Relaxed structures: CsBiO3

In CsBiO3, a fraction x of the Cs atoms was replaced by K. Every composition used one cell of 10 atoms with 2 of these sites, and the atoms and the lattice relaxed.

KBiO3 (Pm-3m), relaxed in PBEsol (VASP):
{"group": "Pm-3m", "cell": {"a": 4.212}, "sites": [["Bi", "1b", 0.5, 0.5, 0.5], ["K", "1a", 0, 0, 0], ["O", "3c", 0, 0.5, 0.5]]}
